Relaxed structures from a DFT study of interstitial H at the Si core of the Frank partial of vacancy type in SiC (P63mc)

They can include metastable forms and reference structures, such as a clean host or a free molecule. Learned potentials proposed many of the starting structures, and made any amorphous part.

The defect in the perfect supercell (C384HSi384, charge -1), relaxed in r2SCAN:
769
Lattice="15.992 -20.1532 0 15.992 20.1532 0 0 0 12.3107" pbc="T T T"
Si 15.991 -20.147 0
Si 17.77 -17.631 -0.001
C 17.77 -15.734 -0.001
Si 15.992 -15.114 -0.001
C 10.66 -13.224 -0.001
C 15.992 -13.223 -0.001
Si 14.215 -12.594 -0.001
Si 19.546 -12.594 -0.001
C 8.884 -10.7 -0.001
C 14.215 -10.698 -0.001
C 19.546 -10.699 -0.001
Si 10.66 -10.076 -0.001
Si 15.992 -10.076 -0.001
Si 21.323 -10.076 -0.001
C 10.661 -8.187 -0.001
C 15.992 -8.187 -0.001
C 21.323 -8.187 -0.001
Si 7.105 -7.555 -0.001
Si 12.437 -7.556 -0.001
Si 17.769 -7.556 -0.001
Si 23.101 -7.556 -0.001
C 7.106 -5.661 -0.001
C 12.438 -5.661 -0.001
C 17.768 -5.662 -0.001
C 23.099 -5.662 -0.001
Si 5.326 -5.036 0.001
Si 10.66 -5.038 -0.001
Si 15.992 -5.038 -0.001
Si 21.324 -5.038 -0.001
C 5.327 -3.148 0
C 10.661 -3.149 -0.001
C 15.992 -3.149 -0.001
C 21.321 -3.149 -0.001
Si 3.537 -2.521 0.011
Si 8.882 -2.519 -0.001
Si 14.215 -2.519 -0.001
Si 19.546 -2.519 -0.001
C 8.885 -0.624 -0.001
C 14.215 -0.624 -0.001
C 19.545 -0.624 -0.001
Si 10.66 -0.001 -0.001
Si 15.992 -0.001 -0.001
Si 21.324 -0.001 -0.001
Si 26.656 -0.004 0
C 5.332 1.89 -0.001
C 10.661 1.888 -0.001
C 15.992 1.888 -0.001
C 21.322 1.888 -0.001
C 26.653 1.89 -0.001
Si 12.438 2.519 -0.001
Si 17.769 2.519 -0.001
Si 23.101 2.519 -0.001
C 12.438 4.413 -0.001
C 17.769 4.413 -0.001
C 23.099 4.414 -0.001
Si 10.661 5.038 -0.001
Si 15.992 5.037 -0.001
Si 21.323 5.038 -0.001
Si 26.653 5.039 -0.001
C 10.661 6.925 -0.001
C 15.992 6.924 -0.001
C 21.323 6.926 -0.001
Si 8.884 7.558 -0.001
Si 14.215 7.557 -0.001
Si 24.876 7.559 -0.001
C 14.215 9.449 -0.001
C 8.883 9.451 -0.001
Si 10.661 10.076 -0.001
Si 15.992 10.076 -0.001
Si 21.321 10.078 -0.001
C 21.322 11.965 -0.001
Si 17.771 12.594 0
C 17.775 14.479 -0.001
Si 14.271 17.659 0.095
Si 15.103 -17.632 1.538
C 15.103 -15.734 1.538
Si 13.326 -15.114 1.538
Si 18.658 -15.114 1.538
C 13.326 -13.223 1.538
C 18.658 -13.223 1.538
Si 11.549 -12.594 1.538
Si 16.88 -12.594 1.538
C 11.549 -10.699 1.538
C 16.88 -10.698 1.538
C 22.211 -10.7 1.538
Si 7.995 -10.076 1.538
Si 13.326 -10.076 1.538
Si 18.657 -10.076 1.538
C 7.995 -8.187 1.538
C 13.326 -8.187 1.538
C 18.657 -8.187 1.538
C 23.988 -8.188 1.538
Si 9.771 -7.556 1.538
Si 15.103 -7.556 1.538
Si 20.435 -7.556 1.538
Si 25.767 -7.556 1.538
C 9.772 -5.661 1.538
C 15.103 -5.661 1.538
C 20.434 -5.662 1.538
C 25.764 -5.663 1.538
Si 7.993 -5.037 1.538
Si 13.326 -5.038 1.538
Si 18.658 -5.038 1.538
Si 23.991 -5.037 1.538
C 29.258 -3.197 1.538
C 2.637 -3.138 1.538
C 7.995 -3.149 1.538
C 13.326 -3.149 1.538
C 18.657 -3.15 1.538
C 23.986 -3.149 1.538
Si 6.213 -2.52 1.538
Si 11.549 -2.519 1.538
Si 16.881 -2.519 1.538
Si 22.212 -2.519 1.538
Si 27.531 -2.532 1.538
C 0.906 -0.595 1.538
C 6.219 -0.623 1.538
C 11.55 -0.624 1.538
C 16.88 -0.624 1.538
C 22.21 -0.624 1.538
C 27.538 -0.628 1.538
Si 2.67 0.006 1.538
Si 7.993 -0.001 1.538
Si 13.326 -0.001 1.538
Si 18.658 -0.001 1.538
Si 23.99 -0.002 1.538
Si 29.32 0.006 1.538
C 2.671 1.899 1.538
C 7.996 1.889 1.538
C 13.326 1.888 1.538
C 18.657 1.888 1.538
C 23.988 1.889 1.538
C 29.315 1.899 1.538
Si 4.443 2.523 1.538
Si 9.772 2.519 1.538
Si 15.103 2.519 1.538
Si 20.435 2.519 1.538
Si 25.767 2.519 1.538
C 4.445 4.419 1.538
C 9.773 4.414 1.538
C 15.103 4.413 1.538
C 20.434 4.413 1.538
C 25.764 4.416 1.538
Si 7.995 5.038 1.538
Si 13.326 5.037 1.538
Si 18.658 5.037 1.538
Si 23.989 5.038 1.538
C 7.996 6.927 1.538
C 13.326 6.925 1.538
C 18.657 6.925 1.538
C 23.988 6.927 1.538
Si 6.219 7.559 1.538
Si 11.55 7.558 1.538
Si 16.88 7.557 1.538
Si 22.211 7.558 1.538
C 16.881 9.449 1.538
C 11.549 9.45 1.538
C 22.211 9.452 1.538
Si 7.996 10.077 1.538
Si 13.327 10.077 1.538
Si 18.657 10.074 1.538
C 13.325 11.961 1.538
C 18.659 11.957 1.538
Si 15.103 12.598 1.538
Si 20.43 12.6 1.538
C 15.103 14.487 1.538
C 20.43 14.493 1.538
Si 13.315 15.104 1.538
Si 18.647 15.132 1.538
Si 16.767 17.659 1.538
H 15.103 18.228 1.538
Si 14.27 17.658 2.982
Si 15.991 -20.147 3.076
C 15.993 -18.254 3.079
Si 17.769 -17.631 3.076
C 17.77 -15.734 3.077
Si 15.992 -15.114 3.077
C 10.66 -13.224 3.077
C 15.992 -13.223 3.077
C 21.323 -13.225 3.077
Si 14.215 -12.594 3.077
Si 19.546 -12.594 3.077
C 8.884 -10.7 3.077
C 14.215 -10.698 3.077
C 19.546 -10.699 3.077
Si 10.66 -10.076 3.077
Si 15.992 -10.076 3.077
Si 21.323 -10.076 3.077
C 10.661 -8.187 3.076
C 15.992 -8.187 3.077
C 21.323 -8.187 3.077
Si 7.105 -7.555 3.076
Si 12.437 -7.556 3.077
Si 17.769 -7.556 3.077
Si 23.101 -7.556 3.077
C 7.106 -5.661 3.076
C 12.438 -5.661 3.076
C 17.768 -5.662 3.077
C 23.099 -5.662 3.077
Si 5.326 -5.036 3.075
Si 10.66 -5.038 3.076
Si 15.992 -5.038 3.077
Si 21.324 -5.038 3.077
Si 26.656 -5.037 3.078
C 5.327 -3.148 3.076
C 10.661 -3.149 3.076
C 15.992 -3.149 3.077
C 21.321 -3.149 3.077
C 26.643 -3.15 3.082
Si 3.537 -2.521 3.065
Si 8.882 -2.519 3.076
Si 14.215 -2.519 3.076
Si 19.546 -2.519 3.077
Si 24.876 -2.52 3.08
C 3.556 -0.622 3.078
C 8.885 -0.624 3.076
C 14.215 -0.624 3.076
C 19.545 -0.624 3.077
C 24.874 -0.623 3.078
C 30.198 -0.595 3.092
Si 5.328 -0.002 3.077
Si 10.66 -0.001 3.076
Si 15.992 -0.001 3.077
Si 21.324 -0.001 3.077
Si 26.656 -0.004 3.076
C 5.332 1.89 3.077
C 10.661 1.888 3.077
C 15.992 1.888 3.077
C 21.322 1.888 3.077
C 26.653 1.89 3.077
Si 7.106 2.519 3.077
Si 12.438 2.519 3.077
Si 17.769 2.519 3.077
Si 23.101 2.519 3.077
Si 28.43 2.522 3.078
C 7.108 4.415 3.077
C 12.438 4.413 3.077
C 17.769 4.413 3.077
C 23.099 4.414 3.077
C 28.429 4.419 3.078
Si 5.331 5.039 3.077
Si 10.661 5.038 3.077
Si 15.992 5.037 3.077
Si 21.323 5.038 3.077
Si 26.653 5.039 3.077
C 10.661 6.925 3.077
C 15.992 6.924 3.077
C 21.323 6.926 3.077
Si 8.884 7.558 3.077
Si 14.215 7.557 3.077
Si 19.546 7.557 3.077
Si 24.876 7.559 3.077
C 14.215 9.449 3.077
C 19.546 9.45 3.077
C 8.883 9.451 3.077
Si 10.661 10.076 3.077
Si 15.992 10.076 3.077
Si 21.321 10.078 3.076
C 10.66 11.962 3.077
C 15.992 11.96 3.078
C 21.322 11.965 3.076
Si 12.438 12.594 3.08
Si 17.771 12.594 3.076
C 12.435 14.479 3.082
C 17.775 14.479 3.077
Si 15.997 15.103 3.087
C 16.022 16.956 3.128
Si 15.102 -17.631 4.617
C 15.103 -15.734 4.617
Si 13.326 -15.113 4.616
Si 18.657 -15.114 4.616
C 13.326 -13.223 4.616
C 18.658 -13.224 4.616
Si 11.549 -12.594 4.616
Si 16.88 -12.594 4.616
C 11.549 -10.699 4.615
C 16.88 -10.699 4.616
C 22.211 -10.7 4.616
Si 7.995 -10.076 4.615
Si 13.326 -10.076 4.615
Si 18.657 -10.076 4.616
C 7.996 -8.187 4.615
C 13.326 -8.187 4.615
C 18.657 -8.187 4.616
C 23.988 -8.188 4.616
Si 9.771 -7.556 4.615
Si 15.103 -7.556 4.615
Si 20.435 -7.556 4.616
Si 25.766 -7.556 4.616
C 9.772 -5.662 4.615
C 15.103 -5.661 4.615
C 20.434 -5.662 4.616
C 25.763 -5.663 4.617
Si 7.994 -5.037 4.615
Si 13.326 -5.038 4.615
Si 18.658 -5.038 4.616
Si 23.99 -5.038 4.616
C 2.675 -3.15 4.621
C 7.996 -3.149 4.615
C 13.326 -3.15 4.615
C 18.657 -3.15 4.616
C 23.984 -3.149 4.618
C 29.333 -3.138 4.591
Si 6.215 -2.519 4.613
Si 11.549 -2.519 4.615
Si 16.881 -2.519 4.615
Si 22.212 -2.519 4.617
Si 27.561 -2.521 4.609
C 0.89 -0.628 4.617
C 6.22 -0.623 4.616
C 11.55 -0.624 4.615
C 16.88 -0.624 4.615
C 22.21 -0.624 4.616
C 27.539 -0.621 4.617
Si 2.663 -0.004 4.614
Si 7.994 -0.001 4.615
Si 13.326 -0.001 4.615
Si 18.658 -0.001 4.615
Si 23.989 -0.001 4.616
Si 29.317 0.005 4.621
C 2.666 1.89 4.616
C 7.997 1.889 4.616
C 13.327 1.888 4.615
C 18.657 1.888 4.615
C 23.987 1.889 4.616
C 29.315 1.899 4.62
Si 4.441 2.519 4.615
Si 9.772 2.519 4.615
Si 15.103 2.519 4.615
Si 20.435 2.519 4.616
Si 25.766 2.519 4.616
C 4.442 4.416 4.615
C 9.773 4.414 4.616
C 15.103 4.413 4.615
C 20.434 4.414 4.615
C 25.764 4.416 4.616
Si 7.996 5.038 4.616
Si 13.326 5.038 4.615
Si 18.657 5.037 4.615
Si 23.988 5.038 4.616
C 7.996 6.927 4.616
C 13.326 6.925 4.616
C 18.657 6.925 4.616
C 23.988 6.927 4.615
Si 6.219 7.559 4.616
Si 11.549 7.557 4.616
Si 16.88 7.557 4.615
Si 22.211 7.558 4.615
C 11.549 9.45 4.616
C 16.881 9.45 4.616
C 22.211 9.453 4.615
Si 7.997 10.077 4.616
Si 13.327 10.075 4.616
Si 18.657 10.076 4.616
C 13.326 11.957 4.617
C 18.658 11.961 4.617
Si 15.101 12.594 4.617
Si 20.433 12.597 4.615
C 15.1 14.479 4.62
C 20.436 14.49 4.616
Si 13.331 15.132 4.609
Si 18.656 15.116 4.613
Si 16.885 17.621 4.624
Si 14.212 17.632 6.139
C 15.992 -18.263 6.154
Si 17.768 -17.635 6.154
C 17.769 -15.737 6.154
Si 15.991 -15.114 6.155
C 10.66 -13.224 6.154
C 15.992 -13.224 6.155
C 21.323 -13.226 6.154
Si 14.215 -12.594 6.154
Si 19.546 -12.595 6.154
C 8.884 -10.699 6.154
C 14.215 -10.698 6.154
C 19.546 -10.699 6.154
Si 10.661 -10.076 6.154
Si 15.992 -10.076 6.154
Si 21.323 -10.076 6.154
C 10.661 -8.187 6.154
C 15.992 -8.187 6.154
C 21.322 -8.187 6.154
Si 7.106 -7.556 6.154
Si 12.437 -7.556 6.154
Si 17.769 -7.556 6.154
Si 23.101 -7.556 6.155
C 7.108 -5.662 6.154
C 12.438 -5.662 6.154
C 17.768 -5.662 6.154
C 23.099 -5.662 6.155
Si 5.329 -5.037 6.154
Si 10.66 -5.038 6.154
Si 15.992 -5.038 6.154
Si 21.324 -5.038 6.155
Si 26.658 -5.035 6.154
C 5.335 -3.149 6.156
C 10.662 -3.149 6.154
C 15.991 -3.15 6.154
C 21.321 -3.15 6.155
C 26.656 -3.148 6.152
Si 3.556 -2.52 6.154
Si 8.883 -2.519 6.154
Si 14.214 -2.519 6.154
Si 19.546 -2.519 6.155
Si 24.882 -2.519 6.154
C 3.556 -0.623 6.155
C 8.885 -0.624 6.154
C 14.215 -0.624 6.154
C 19.545 -0.624 6.154
C 24.875 -0.623 6.155
C 30.207 -0.621 6.156
Si 5.329 -0.001 6.154
Si 10.66 -0.001 6.154
Si 15.992 -0.001 6.154
Si 21.323 -0.001 6.155
Si 26.655 -0.002 6.154
C 5.331 1.889 6.154
C 10.662 1.888 6.154
C 15.992 1.888 6.154
C 21.322 1.888 6.154
C 26.652 1.89 6.155
Si 7.106 2.519 6.154
Si 12.438 2.519 6.154
Si 17.769 2.519 6.154
Si 23.1 2.519 6.154
Si 28.43 2.523 6.156
C 7.108 4.415 6.154
C 12.438 4.413 6.154
C 17.769 4.413 6.154
C 23.099 4.414 6.154
C 28.428 4.42 6.156
Si 5.33 5.038 6.154
Si 10.661 5.038 6.154
Si 15.992 5.037 6.154
Si 21.323 5.038 6.154
Si 26.653 5.039 6.155
C 10.661 6.926 6.154
C 15.992 6.924 6.154
C 21.323 6.926 6.154
Si 8.885 7.558 6.154
Si 14.215 7.557 6.155
Si 19.546 7.557 6.154
Si 24.876 7.559 6.154
C 14.215 9.449 6.155
C 8.885 9.453 6.154
C 19.546 9.451 6.155
Si 10.662 10.078 6.154
Si 15.992 10.076 6.155
Si 21.322 10.077 6.154
C 10.662 11.965 6.154
C 15.992 11.961 6.155
C 21.323 11.964 6.155
Si 12.44 12.601 6.153
Si 17.768 12.597 6.154
C 12.44 14.493 6.152
C 17.769 14.49 6.154
Si 15.989 15.116 6.153
C 15.993 17.003 6.162
Si 15.992 20.149 6.152
Si 15.103 -17.635 7.693
C 15.103 -15.736 7.693
Si 13.326 -15.113 7.693
Si 18.656 -15.115 7.693
C 13.327 -13.223 7.693
C 18.657 -13.225 7.693
Si 11.549 -12.594 7.693
Si 16.88 -12.594 7.693
C 11.549 -10.699 7.693
C 16.88 -10.699 7.693
C 22.211 -10.7 7.693
Si 7.995 -10.076 7.693
Si 13.326 -10.076 7.693
Si 18.657 -10.076 7.693
C 7.996 -8.188 7.693
C 13.326 -8.187 7.693
C 18.657 -8.187 7.693
C 23.988 -8.188 7.693
Si 9.772 -7.556 7.693
Si 15.103 -7.556 7.693
Si 20.434 -7.556 7.693
Si 25.767 -7.554 7.693
C 9.773 -5.662 7.693
C 15.103 -5.661 7.693
C 20.433 -5.662 7.693
C 25.766 -5.661 7.693
Si 7.995 -5.038 7.693
Si 13.326 -5.038 7.693
Si 18.657 -5.038 7.693
Si 23.991 -5.037 7.693
C 2.667 -3.149 7.693
C 7.999 -3.149 7.693
C 13.326 -3.15 7.693
C 18.656 -3.15 7.693
C 23.989 -3.149 7.693
C 29.322 -3.147 7.693
Si 6.22 -2.519 7.693
Si 11.549 -2.519 7.693
Si 16.88 -2.519 7.693
Si 22.213 -2.519 7.693
Si 27.547 -2.521 7.693
C 0.889 -0.623 7.693
C 6.221 -0.623 7.693
C 11.55 -0.624 7.693
C 16.88 -0.624 7.693
C 22.21 -0.624 7.693
C 27.541 -0.623 7.693
Si 2.664 -0.002 7.693
Si 7.995 -0.001 7.693
Si 13.326 -0.001 7.693
Si 18.657 -0.001 7.693
Si 23.989 -0.001 7.693
Si 29.322 -0.003 7.693
C 2.665 1.889 7.693
C 7.996 1.889 7.693
C 13.327 1.888 7.693
C 18.657 1.888 7.693
C 23.987 1.889 7.693
C 29.317 1.891 7.693
Si 4.441 2.519 7.693
Si 9.772 2.519 7.693
Si 15.103 2.519 7.693
Si 20.435 2.519 7.693
Si 25.765 2.519 7.693
C 4.442 4.415 7.693
C 9.773 4.414 7.693
C 15.103 4.413 7.693
C 20.434 4.414 7.693
C 25.764 4.416 7.693
Si 7.995 5.038 7.693
Si 13.326 5.037 7.693
Si 18.657 5.037 7.693
Si 23.988 5.038 7.693
C 7.996 6.927 7.693
C 13.326 6.925 7.693
C 18.657 6.925 7.693
C 23.987 6.928 7.693
Si 6.219 7.558 7.693
Si 11.55 7.558 7.693
Si 16.881 7.557 7.693
Si 22.211 7.558 7.693
C 16.881 9.449 7.693
C 11.55 9.451 7.693
C 22.211 9.452 7.693
Si 7.997 10.078 7.693
Si 13.327 10.078 7.693
Si 18.657 10.077 7.693
C 13.326 11.964 7.693
C 18.657 11.964 7.693
Si 15.104 12.598 7.693
Si 20.433 12.597 7.693
C 15.103 14.489 7.693
C 20.435 14.491 7.693
Si 13.327 15.12 7.693
Si 18.655 15.117 7.693
Si 16.876 17.633 7.693
C 15.992 -18.263 9.232
Si 17.768 -17.635 9.232
C 17.769 -15.737 9.232
Si 15.991 -15.114 9.232
C 10.66 -13.224 9.232
C 15.992 -13.224 9.232
C 21.323 -13.226 9.232
Si 14.215 -12.594 9.232
Si 19.546 -12.595 9.232
C 8.884 -10.699 9.232
C 14.215 -10.698 9.232
C 19.546 -10.699 9.232
Si 10.661 -10.076 9.232
Si 15.992 -10.076 9.232
Si 21.323 -10.076 9.232
C 10.661 -8.187 9.232
C 15.992 -8.187 9.232
C 21.322 -8.187 9.232
Si 7.106 -7.556 9.232
Si 12.437 -7.556 9.232
Si 17.769 -7.556 9.232
Si 23.101 -7.556 9.232
C 7.108 -5.662 9.232
C 12.438 -5.662 9.232
C 17.768 -5.662 9.232
C 23.099 -5.662 9.232
Si 5.329 -5.037 9.232
Si 10.66 -5.038 9.232
Si 15.992 -5.038 9.232
Si 21.324 -5.038 9.232
Si 26.658 -5.035 9.233
C 5.335 -3.149 9.23
C 10.662 -3.149 9.232
C 15.991 -3.15 9.232
C 21.321 -3.15 9.231
C 26.656 -3.148 9.235
Si 3.556 -2.52 9.232
Si 8.883 -2.519 9.233
Si 14.214 -2.519 9.232
Si 19.546 -2.519 9.232
Si 24.882 -2.519 9.233
C 3.556 -0.623 9.231
C 8.885 -0.624 9.232
C 14.215 -0.624 9.232
C 19.545 -0.624 9.232
C 24.875 -0.623 9.232
C 30.207 -0.621 9.231
Si 5.329 -0.001 9.232
Si 10.66 -0.001 9.232
Si 15.992 -0.001 9.232
Si 21.323 -0.001 9.232
Si 26.655 -0.002 9.233
C 5.331 1.889 9.232
C 10.662 1.888 9.232
C 15.992 1.888 9.232
C 21.322 1.888 9.232
C 26.652 1.89 9.231
Si 7.106 2.519 9.232
Si 12.438 2.519 9.232
Si 17.769 2.519 9.232
Si 23.1 2.519 9.232
Si 28.43 2.523 9.231
C 7.108 4.415 9.232
C 12.438 4.413 9.232
C 17.769 4.413 9.232
C 23.099 4.414 9.232
C 28.428 4.42 9.231
Si 5.33 5.038 9.232
Si 10.661 5.038 9.232
Si 15.992 5.037 9.232
Si 21.323 5.038 9.232
Si 26.653 5.039 9.232
C 10.661 6.926 9.232
C 15.992 6.924 9.232
C 21.323 6.926 9.232
Si 8.885 7.558 9.232
Si 14.215 7.557 9.232
Si 19.546 7.557 9.232
Si 24.876 7.559 9.232
C 14.215 9.449 9.231
C 8.885 9.453 9.232
C 19.546 9.451 9.232
Si 10.662 10.078 9.232
Si 15.992 10.076 9.232
Si 21.322 10.077 9.232
C 10.662 11.965 9.232
C 15.992 11.961 9.231
C 21.323 11.964 9.232
Si 12.44 12.601 9.233
Si 17.768 12.597 9.233
C 12.44 14.493 9.235
C 17.769 14.49 9.232
Si 15.989 15.116 9.233
C 15.993 17.003 9.225
Si 14.212 17.632 9.248
Si 15.992 20.149 9.234
Si 15.102 -17.631 10.77
C 15.103 -15.734 10.77
Si 13.326 -15.113 10.77
Si 18.657 -15.114 10.771
C 13.326 -13.223 10.771
C 18.658 -13.224 10.77
Si 11.549 -12.594 10.771
Si 16.88 -12.594 10.771
C 11.549 -10.699 10.771
C 16.88 -10.699 10.771
C 22.211 -10.7 10.771
Si 7.995 -10.076 10.771
Si 13.326 -10.076 10.771
Si 18.657 -10.076 10.771
C 7.996 -8.187 10.771
C 13.326 -8.187 10.771
C 18.657 -8.187 10.771
C 23.988 -8.188 10.771
Si 9.771 -7.556 10.771
Si 15.103 -7.556 10.771
Si 20.435 -7.556 10.771
Si 25.766 -7.556 10.771
C 9.772 -5.662 10.771
C 15.103 -5.661 10.771
C 20.434 -5.662 10.771
C 25.763 -5.663 10.77
Si 7.994 -5.037 10.771
Si 13.326 -5.038 10.771
Si 18.658 -5.038 10.771
Si 23.99 -5.038 10.77
C 2.675 -3.15 10.765
C 7.996 -3.149 10.771
C 13.326 -3.15 10.771
C 18.657 -3.15 10.771
C 23.984 -3.149 10.769
C 29.333 -3.138 10.795
Si 6.215 -2.519 10.773
Si 11.549 -2.519 10.771
Si 16.881 -2.519 10.771
Si 22.212 -2.519 10.77
Si 27.561 -2.521 10.778
C 0.89 -0.628 10.769
C 6.22 -0.623 10.77
C 11.55 -0.624 10.771
C 16.88 -0.624 10.771
C 22.21 -0.624 10.771
C 27.539 -0.621 10.77
Si 2.663 -0.004 10.772
Si 7.994 -0.001 10.771
Si 13.326 -0.001 10.771
Si 18.658 -0.001 10.771
Si 23.989 -0.001 10.771
Si 29.317 0.005 10.766
C 2.666 1.89 10.771
C 7.997 1.889 10.771
C 13.327 1.888 10.771
C 18.657 1.888 10.771
C 23.987 1.889 10.771
C 29.315 1.899 10.766
Si 4.441 2.519 10.771
Si 9.772 2.519 10.771
Si 15.103 2.519 10.771
Si 20.435 2.519 10.771
Si 25.766 2.519 10.771
C 4.442 4.416 10.771
C 9.773 4.414 10.771
C 15.103 4.413 10.771
C 20.434 4.414 10.771
C 25.764 4.416 10.771
Si 7.996 5.038 10.771
Si 13.326 5.038 10.771
Si 18.657 5.037 10.771
Si 23.988 5.038 10.771
C 7.996 6.927 10.771
C 13.326 6.925 10.771
C 18.657 6.925 10.771
C 23.988 6.927 10.771
Si 6.219 7.559 10.771
Si 11.549 7.557 10.771
Si 16.88 7.557 10.771
Si 22.211 7.558 10.771
C 11.549 9.45 10.771
C 16.881 9.45 10.771
C 22.211 9.453 10.771
Si 7.997 10.077 10.771
Si 13.327 10.075 10.77
Si 18.657 10.076 10.77
C 13.326 11.958 10.769
C 18.658 11.961 10.77
Si 15.101 12.594 10.769
Si 20.433 12.597 10.771
C 15.1 14.479 10.766
C 20.436 14.49 10.77
Si 13.331 15.132 10.778
Si 18.656 15.116 10.773
Si 16.885 17.621 10.762
C 15.993 -18.254 12.307
C 21.323 -13.225 12.309
Si 26.656 -5.037 12.308
C 26.643 -3.15 12.305
Si 24.876 -2.52 12.307
C 3.556 -0.622 12.309
C 24.874 -0.623 12.309
C 30.198 -0.595 12.294
Si 5.328 -0.002 12.309
Si 7.106 2.519 12.309
Si 28.43 2.522 12.308
C 7.108 4.415 12.309
C 28.429 4.419 12.309
Si 5.331 5.039 12.309
Si 19.546 7.557 12.309
C 19.546 9.45 12.309
C 10.66 11.962 12.309
C 15.992 11.96 12.309
Si 12.438 12.594 12.307
C 12.435 14.479 12.304
Si 15.997 15.103 12.299
C 16.022 16.956 12.258
